Trigonal La3GeS2 from first principles

La3GeS2 was derived from Sc3GeS2 (P-3m1; itself a constructed crystal) by replacing Sc by La.

r2SCAN: meta-GGA DFT, gave the structure
PBEsol: plane-wave DFT, relaxed for itself

Computing times, on virtual CPUs of a shared Intel Xeon server
Method | k-points | One run
r2SCAN | 11×11×4 | 90 s on 1 CPU
PBEsol | 11×11×4 | 48 s on 1 CPU
r2SCAN+D3(BJ)-ATM+SOC | 11×11×4 | 1.7 min on 2 CPUs
HSE06 | 9×9×3 | 63 s on 4 CPUs
One run is the wall time to compute the 6-atom cell from scratch, at fixed geometry with those k-points, plus any analysis of its bands, orbitals and charges, which differs between methods.

The formation energy's elemental references include the S8 molecule. The plasma energy is the unscreened one, from the bands' slopes on the Fermi surface, which was sampled on a fine grid of its own, and not on the k-mesh. It is not the plasmon's energy, which is shifted by transitions between bands. Among metals that have been measured, Drude fits to optical data mostly come within 10% of such values for simple and noble metals. They are up to about 40% lower for transition metals and their compounds, and lower still for strongly correlated ones. The mean over directions is a root mean square. The resistivity is only the part that phonons cause in a perfect, ordered crystal, by the Boltzmann equation with harmonic phonons and no thermal expansion. In tests, half of 74 compounds measured 1.1 to 2 times r2SCAN's value, or 1.2 to 2.1 times PBEsol's, in part from their defects. A quarter measured more, carbides often several times as much, and a few about a third less than was computed. The mean over directions is the inverse of the mean conductivity, and is near a polycrystal's value.

Property | r2SCAN | PBEsol
Formation energy (eV/atom) | −1.965 | −1.746
Volume per atom (Å³) | 27.62 | 26.29
Resistivity from phonons at 300 K (mean over directions), in μΩ cm | 50.3 | 54.8
Drude plasma energy (mean over directions), in eV | 3.22 | 2.96

It has no band gap in r2SCAN. It has none in HSE06 either.

At 0 K, r2SCAN finds no imaginary vibration in a supercell of 192 atoms.

The crystal is trigonal (P-3m1). Its primitive cell in POSCAR format:
La3GeS2
1.0
4.3044 0 0
-2.1522 3.7277 0
0 0 10.3276
S La Ge
2 3 1
Direct
0.3333 0.6667 0.8432
0.6667 0.3333 0.1568
0 0 0
0.3333 0.6667 0.3338
0.6667 0.3333 0.6662
0 0 0.5